Relaxed surfaces of Sb2Sn2K4BrCl (R3m)

Miller indices refer to the conventional cell with roughly a = 4.4 Å, c = 62.0 Å. A slab's termination, or an adsorbate's site, needn't be the most stable one. Unless it was free, the lattice is the bulk crystal's, which may come from another functional.

A (1 0 -1 10) slab (4 Br, 4 Cl, 16 K, 8 Sb and 8 Sn atoms), relaxed in r2SCAN+rVV10 with the first 20 atoms held:
40
Lattice="4.4005 0 0 0 24.1587 0 0 0 25.7178" pbc="T T F"
Sb 2.2 4.233 11.022
K 2.2 8.972 11.079
Sb 0 16.156 11.118
K 0 1.467 11.238
Cl 0 11.167 11.216
K 0 20.895 11.175
Br 2.2 23.247 11.215
K 2.2 13.39 11.334
Sn 0 6.105 11.358
Sn 2.2 18.028 11.455
Sb 0 6.237 14.263
K 0 10.976 14.32
Sb 2.2 18.16 14.36
K 2.2 22.899 14.417
Br 0 1.092 14.457
K 2.2 3.471 14.479
Cl 2.2 13.17 14.457
Sn 2.2 8.109 14.599
K 0 15.394 14.576
Sn 0 20.031 14.696
Sb 0 2.053 7.733
K 0 6.719 7.822
Sb 2.2 13.981 7.802
K 2.2 18.565 7.854
Br 0 20.944 7.935
K 2.2 23.389 7.889
Cl 2.2 8.936 8.008
K 0 11.2 8.006
Sn 2.2 3.787 8.11
Sn 0 15.696 8.219
Sb 2.2 8.451 17.526
K 2.2 13.129 17.62
Sb 0 20.341 17.631
K 0 0.94 17.736
Cl 0 15.304 17.695
Br 2.2 3.293 17.779
K 0 5.67 17.755
K 2.2 17.522 17.81
Sn 0 10.183 17.928
Sn 2.2 22.088 17.994

A (1 0 -1 10) slab (4 Br, 4 Cl, 16 K, 8 Sb and 8 Sn atoms), relaxed in r2SCAN+rVV10 with the first 20 atoms held:
40
Lattice="4.4005 0 0 0 24.1587 0 0 0 25.7178" pbc="T T F"
Sb 2.2 4.233 11.022
K 2.2 8.972 11.079
Sb 0 16.156 11.118
K 0 1.467 11.238
Cl 0 11.167 11.216
K 0 20.895 11.175
Br 2.2 23.247 11.215
K 2.2 13.39 11.334
Sn 0 6.105 11.358
Sn 2.2 18.028 11.455
Sb 0 6.237 14.263
K 0 10.976 14.32
Sb 2.2 18.16 14.36
K 2.2 22.899 14.417
Br 0 1.092 14.457
K 2.2 3.471 14.479
Cl 2.2 13.17 14.457
Sn 2.2 8.109 14.599
K 0 15.394 14.576
Sn 0 20.031 14.696
Sb 0 1.994 7.695
K 0 6.65 7.835
Sb 2.2 13.923 7.777
K 2.2 18.504 7.879
Br 0 20.889 7.933
K 2.2 23.329 7.887
Cl 2.2 8.873 8.005
K 0 11.134 8.003
Sn 2.2 3.705 8.124
Sn 0 15.622 8.227
Sb 2.2 8.189 17.563
K 2.2 12.951 17.59
K 0 0.755 17.71
Cl 0 15.117 17.688
Sb 0 20.09 17.662
Br 2.2 3.095 17.777
K 0 5.45 17.77
Sn 0 9.972 17.772
K 2.2 17.312 17.82
Sn 2.2 21.88 17.854

A (11-20) slab (5 Br, 5 Cl, 20 K, 10 Sb and 10 Sn atoms), relaxed in r2SCAN+rVV10 with the first 10 atoms held:
50
Lattice="7.6218 0 0 2.5406 20.5493 0 0 0 24.3609" pbc="T T F"
Sb 7.622 0.015 12.18
Sn 2.541 1.43 12.18
K 5.081 4.016 12.18
Br 7.622 5.996 12.18
K 2.541 8.007 12.18
Sb 5.081 10.473 12.18
Sn 7.622 11.889 12.18
K 2.541 14.474 12.18
Cl 5.081 16.269 12.18
K 7.622 18.098 12.18
Sn 2.649 0.74 7.424
Sn 7.729 11.178 7.428
K 5.484 3.803 7.493
Sb 7.532 0.653 7.576
Br 7.746 6.071 7.626
K 2.554 8.227 7.576
Sb 4.992 11.118 7.579
K 2.997 14.308 7.589
K 7.606 18.307 7.673
Cl 5.23 16.351 7.845
Br 3.89 5.966 9.676
Cl 8.972 16.247 9.724
K 1.313 4.019 9.79
K 6.368 8.067 9.776
K 3.814 18.198 9.83
K 6.426 14.438 9.857
Sb 3.829 0.15 9.97
Sb 8.901 10.576 9.976
Sn 6.4 1.485 10.054
Sn 3.842 11.924 10.057
Sn 6.4 1.485 14.307
Sn 3.842 11.924 14.304
Sb 3.829 0.15 14.391
Sb 8.901 10.576 14.385
K 6.426 14.438 14.504
K 3.814 18.198 14.531
K 1.313 4.019 14.571
K 6.368 8.067 14.584
Cl 8.972 16.247 14.637
Br 3.89 5.966 14.685
Cl 5.23 16.351 16.516
Br 7.746 6.071 16.735
K 7.606 18.307 16.688
Sb 7.532 0.653 16.785
K 2.554 8.227 16.785
Sb 4.992 11.118 16.782
K 2.997 14.308 16.772
Sn 2.649 0.74 16.937
K 5.484 3.803 16.868
Sn 7.729 11.178 16.933

A (1 0 -1 10) slab (8 Br, 8 Cl, 32 K, 16 Sb and 16 Sn atoms), relaxed in r2SCAN+rVV10 with the first 20 atoms held:
80
Lattice="8.8009 0 0 0 24.1587 0 0 0 28.5262" pbc="T T F"
Sb 0 2.229 13.83
Sb 4.4 2.229 13.83
K 0 6.968 13.887
K 4.4 6.968 13.887
Sb 2.2 14.152 13.927
Sb 6.601 14.152 13.927
Cl 2.2 9.163 14.024
Cl 6.601 9.163 14.024
K 2.2 18.891 13.984
K 6.601 18.891 13.984
Br 0 21.243 14.023
Br 4.4 21.243 14.023
K 2.2 23.622 14.046
K 6.601 23.622 14.046
K 0 11.386 14.143
K 4.4 11.386 14.143
Sn 2.2 4.101 14.166
Sn 6.601 4.101 14.166
Sn 0 16.024 14.263
Sn 4.4 16.024 14.263
Sn 0 10.88 8.236
Sb 2.294 0.074 10.476
Sb 6.507 0.074 10.476
K 2.179 4.686 10.602
K 6.622 4.686 10.602
Sb 4.4 11.92 10.6
Sb 0 12.186 10.559
K 4.4 16.77 10.644
K 0 16.618 10.709
Br 2.162 19.015 10.708
Br 6.639 19.015 10.708
K 4.4 21.374 10.718
K 0 21.473 10.722
Cl 0 6.9 10.83
Cl 4.4 6.875 10.829
K 2.251 9.122 10.827
K 6.55 9.122 10.827
Sn 4.4 1.955 10.902
Sn 0 1.563 11.008
Sn 2.352 13.826 11.045
Sn 6.449 13.826 11.045
Sb 2.183 4.133 17.091
Sb 6.618 4.133 17.091
Sb 4.4 16.073 17.132
Sn 0 6.013 17.239
Sn 4.4 5.98 17.219
K 2.208 8.958 17.214
K 6.593 8.958 17.214
Sb 0 16.134 17.152
K 4.4 1.401 17.346
Sn 2.233 17.985 17.336
Sn 6.568 17.985 17.336
K 0 20.788 17.341
K 4.4 20.795 17.306
K 0 1.383 17.39
Cl 0 11.132 17.405
Cl 4.4 11.139 17.434
K 2.187 13.42 17.421
K 6.614 13.42 17.421
Br 2.198 23.217 17.388
Br 6.603 23.217 17.388
Sb 0 6.894 20.004
Sb 4.4 6.876 19.982
Sb 2.039 19.078 20.005
Sb 6.762 19.078 20.005
K 0 11.457 20.522
K 4.4 11.479 20.54
Cl 2.195 13.627 20.546
Cl 6.606 13.627 20.546
K 4.4 16.139 20.511
Br 4.4 1.43 20.642
K 2.193 3.86 20.576
K 6.608 3.86 20.576
K 0 16.047 20.559
K 2.251 23.06 20.604
K 6.55 23.06 20.604
Br 0 1.364 20.68
Sn 2.21 8.263 21.065
Sn 6.591 8.263 21.065
Sn 4.4 20.044 21.07

A (1 0 -1 10) slab (8 Br, 8 Cl, 32 K, 16 Sb and 16 Sn atoms), relaxed in r2SCAN+rVV10 with the first 20 atoms held:
80
Lattice="8.8009 0 0 0 24.1587 0 0 0 28.5262" pbc="T T F"
Sb 0 2.229 13.83
Sb 4.4 2.229 13.83
K 0 6.968 13.887
K 4.4 6.968 13.887
Sb 2.2 14.152 13.927
Sb 6.601 14.152 13.927
Cl 2.2 9.163 14.024
Cl 6.601 9.163 14.024
K 2.2 18.891 13.984
K 6.601 18.891 13.984
Br 0 21.243 14.023
Br 4.4 21.243 14.023
K 2.2 23.622 14.046
K 6.601 23.622 14.046
K 0 11.386 14.143
K 4.4 11.386 14.143
Sn 2.2 4.101 14.166
Sn 6.601 4.101 14.166
Sn 0 16.024 14.263
Sn 4.4 16.024 14.263
Sn 0 10.858 8.25
Sb 2.238 0.049 10.466
Sb 6.563 0.049 10.466
K 2.185 4.637 10.615
K 6.616 4.637 10.615
Sb 4.4 11.898 10.587
Sb 0 12.186 10.565
K 4.4 16.777 10.644
K 0 16.616 10.715
Br 2.168 19.019 10.706
Br 6.633 19.019 10.706
K 0 21.441 10.72
K 4.4 21.396 10.719
Cl 4.4 6.83 10.822
Cl 0 6.863 10.828
K 2.248 9.081 10.83
K 6.553 9.081 10.83
Sn 4.4 1.817 10.923
Sn 0 1.649 10.973
Sn 2.362 13.818 11.04
Sn 6.438 13.818 11.04
Sb 2.192 4.133 17.091
Sb 6.609 4.133 17.091
Sb 0 16.127 17.149
Sb 4.4 16.079 17.139
K 2.205 8.947 17.183
K 6.596 8.947 17.183
Sn 0 6.007 17.26
Sn 4.4 5.993 17.252
Sn 2.226 17.987 17.335
Sn 6.575 17.987 17.335
K 0 20.796 17.331
K 4.4 20.792 17.31
K 0 1.383 17.389
K 4.4 1.394 17.361
Cl 0 11.13 17.395
Cl 4.4 11.134 17.422
K 2.192 13.406 17.427
K 6.609 13.406 17.427
Br 2.2 23.208 17.375
Br 6.601 23.208 17.375
Sb 2.026 19.064 20.007
Sb 6.774 19.064 20.007
Sb 0 6.719 20.107
Sb 4.4 6.7 20.1
K 0 11.463 20.529
K 4.4 11.479 20.546
Cl 2.198 13.649 20.545
Cl 6.603 13.649 20.545
K 4.4 16.121 20.522
Br 4.4 1.346 20.646
K 2.193 3.772 20.589
K 6.608 3.772 20.589
K 0 16.03 20.567
K 2.242 23.008 20.601
K 6.559 23.008 20.601
Br 0 1.285 20.678
Sn 2.208 8.318 20.869
Sn 6.593 8.318 20.869
Sn 4.4 20.012 21.071

A (10-17) slab (3 Br, 3 Cl, 12 K, 6 Sb and 6 Sn atoms), relaxed in r2SCAN+rVV10 with the first 12 atoms held:
30
Lattice="4.4005 0 0 -2.2002 22.3907 0 0 0 25.9136" pbc="T T F"
Sn 0 21.181 11.139
K 0 1.668 11.278
Br 2.2 3.989 11.657
K 0 6.339 12.024
Sb 2.2 9.108 12.21
Sn 0 10.911 12.814
K 2.2 13.788 12.953
Cl 0 15.94 13.406
K 2.2 18.123 13.846
Sb 0 20.891 14.032
Sn 0 0.303 14.636
K 2.2 3.181 14.775
K 0 22.05 7.949
Br 0 2.046 8.021
K 2.2 4.534 8.391
Sb 0 7.374 8.619
Sn 2.2 9.052 9.21
K 0 12.067 9.432
Cl 2.2 14.29 9.926
Sb 2.2 19.565 10.222
K 0 16.638 10.278
Br 0 5.572 15.208
K 2.2 7.919 15.585
Sb 0 10.79 15.795
Sn 2.2 12.463 16.421
K 0 15.437 16.537
Cl 2.2 17.584 16.921
K 0 19.753 17.343
Sb 0 0.314 17.514
Sn 2.2 1.092 19.1

A (10-17) slab (3 Br, 3 Cl, 12 K, 6 Sb and 6 Sn atoms), relaxed in r2SCAN+rVV10 with the first 12 atoms held:
30
Lattice="4.4005 0 0 -2.2002 22.3907 0 0 0 25.9136" pbc="T T F"
Sn 0 21.181 11.139
K 0 1.668 11.278
Br 2.2 3.989 11.657
K 0 6.339 12.024
Sb 2.2 9.108 12.21
Sn 0 10.911 12.814
K 2.2 13.788 12.953
Cl 0 15.94 13.406
K 2.2 18.123 13.846
Sb 0 20.891 14.032
Sn 0 0.303 14.636
K 2.2 3.181 14.775
K 0 22.073 7.945
Br 0 2.067 8.024
K 2.2 4.566 8.396
Sb 0 7.415 8.645
Sn 2.2 9.118 9.208
K 0 12.12 9.434
Cl 2.2 14.334 9.927
Sb 2.2 19.578 10.199
K 0 16.647 10.279
Br 0 5.517 15.206
K 2.2 7.834 15.577
Sb 0 10.64 15.807
Sn 2.2 12.373 16.289
K 0 15.385 16.506
Cl 2.2 17.537 16.908
K 0 19.702 17.337
Sb 0 0.285 17.513
Sn 2.2 0.977 19.137

A (10-14) slab (3 Br, 3 Cl, 12 K, 6 Sb and 6 Sn atoms), relaxed in r2SCAN+rVV10 with the first 10 atoms held:
30
Lattice="4.4005 0 0 0 21.1682 0 0 0 26.0901" pbc="T T F"
K 2.2 1.764 11.524
K 2.2 12.526 11.479
Br 0 3.991 12.282
Cl 0 14.574 12.282
K 2.2 6.248 13.032
K 2.2 16.654 13.076
Sb 0 8.947 13.673
Sb 0 19.353 13.717
Sn 2.2 10.626 14.566
Sn 2.2 21.032 14.611
K 0 0.497 7.989
K 0 11.378 8.013
Br 2.2 2.86 8.417
Cl 2.2 13.521 8.532
K 0 5.31 9.252
K 0 15.8 9.349
Sb 2.2 8.269 9.672
Sb 2.2 18.719 9.708
Sn 0 9.679 10.875
Sn 0 20.118 10.932
K 0 13.479 15.446
K 0 2.766 15.523
Cl 2.2 15.609 16.012
Br 2.2 5.077 16.115
K 0 7.33 16.822
K 0 17.649 16.802
Sb 2.2 10.252 17.419
Sb 2.2 20.588 17.452
Sn 0 10.731 19.121
Sn 0 20.987 19.173

A (0001) slab (2 Br, 2 Cl, 8 K, 4 Sb and 4 Sn atoms), relaxed in r2SCAN+rVV10 with the first 10 atoms held:
20
Lattice="4.4005 0 0 0 7.6218 0 0 0 36.1093" pbc="T T F"
Sb 0 0 13.87
Sb 2.2 3.811 13.87
Sn 0 2.541 15.285
Sn 2.2 6.352 15.285
K 2.2 1.27 17.871
K 0 5.081 17.871
Br 0 0 19.851
Br 2.2 3.811 19.851
K 0 2.541 21.862
K 2.2 6.352 21.862
K 0 0.013 8.164
Cl 0 2.496 9.583
Cl 2.2 6.364 9.562
K 0 4.994 11.348
K 2.2 1.329 11.419
Sb 0 5.118 24.313
Sb 2.2 1.246 24.36
Sn 2.2 3.858 25.676
Sn 0 7.577 25.823
K 0 2.617 27.888

A (11-23) slab (5 Br, 5 Cl, 20 K, 10 Sb and 10 Sn atoms), relaxed in r2SCAN+rVV10 with the first 19 atoms held:
50
Lattice="7.6218 0 0 -1.2703 20.6668 0 0 0 26.2361" pbc="T T F"
Sb 1.27 10.18 11.081
Sn 3.811 11.587 11.232
K 6.352 14.158 11.507
Cl 1.27 15.942 11.698
K 3.811 17.761 11.893
Sb 6.352 20.213 12.155
Sn 2.541 0.953 12.306
K 5.081 3.524 12.581
Br 0 5.493 12.792
K 2.541 7.493 13.006
Sb 5.081 9.945 13.269
Sn 0 11.353 13.42
K 2.541 13.923 13.695
Cl 5.081 15.708 13.886
K 0 17.527 14.081
Sb 2.541 19.979 14.343
Sn 6.352 0.719 14.494
K 1.27 3.29 14.769
Br 3.811 5.259 14.98
Sb 0.026 1.241 7.774
Sn 2.756 1.305 7.821
K 5.416 4.008 7.835
Br 0.068 6.238 8.244
K 2.572 8.233 8.398
Sn 0.116 11.186 8.64
Sb 5.002 11.113 8.706
K 2.823 14.354 9.209
K -0.571 18.573 9.154
Cl 5.148 16.206 9.639
Sb 2.512 20.398 9.998
K 1.217 3.936 10.169
Sn 6.26 1.239 10.261
Br 3.855 5.792 10.331
K 6.308 7.862 10.608
K 6.357 7.309 15.343
Sb 1.254 9.848 15.51
Sn 3.843 11.133 15.535
K 6.393 13.533 16.016
K 3.841 17.268 16.301
Cl 1.294 15.335 16.373
Sb 6.24 20.127 16.801
Sn 1.37 20.038 16.921
K 5.399 2.873 17.068
Br 0.112 5.022 17.236
K 2.536 7.198 17.488
Sb 4.971 10.019 17.91
Sn 0.085 10.108 18.109
K 2.854 13.081 18.213
Cl 5.048 15.223 18.209
K -0.243 17.084 18.428

A (11-26) slab (5 Br, 5 Cl, 20 K, 10 Sb and 10 Sn atoms), relaxed in r2SCAN+rVV10 with the first 18 atoms held:
50
Lattice="7.6218 0 0 2.5406 21.0152 0 0 0 25.8393" pbc="T T F"
Br 3.811 5.402 11.184
Cl 5.081 15.908 11.184
K 6.352 7.369 11.605
K 7.622 17.697 11.567
Sb 1.27 9.78 12.121
Sb 2.541 20.108 12.083
Sn 2.541 0.477 12.379
Sn 3.811 11.164 12.418
K 5.081 3.005 12.921
K 6.352 13.693 12.959
Br 7.622 4.941 13.335
Cl 8.892 15.448 13.335
K 3.811 17.236 13.718
K 2.541 6.908 13.756
Sb 6.352 19.647 14.234
Sb 5.081 9.32 14.273
Sn 6.352 0.016 14.531
Sn 7.622 10.704 14.569
Sb 7.623 1.301 7.914
Sb 8.912 11.972 7.949
Sn 2.733 1.328 7.965
Sn 4.022 12.013 7.992
K 5.31 4.056 8.351
K 6.617 14.727 8.482
K 2.056 8.538 8.891
K 3.231 18.87 8.856
Br 7.635 6.112 8.978
Cl 8.924 16.558 9.124
Sb 5.064 10.222 10
Sb 6.309 20.53 9.953
Sn 6.246 0.983 10.382
Sn 7.542 11.681 10.424
K 1.217 3.648 10.585
K 2.541 14.288 10.669
K 1.278 2.418 15.177
K 2.584 13.081 15.155
Br 3.852 4.273 15.839
Cl 5.12 14.807 15.808
K 7.664 16.75 15.888
K 6.402 6.369 15.986
Sb 1.168 9.193 16.731
Sb 2.448 19.562 16.706
Sn 3.926 9.081 16.845
Sn 5.209 19.484 16.82
K 5.351 1.66 17.404
K 6.667 12.439 17.355
Cl 8.894 14.502 17.579
Br 7.595 3.929 17.798
K 3.578 16.375 17.976
K 2.327 6.003 18.093
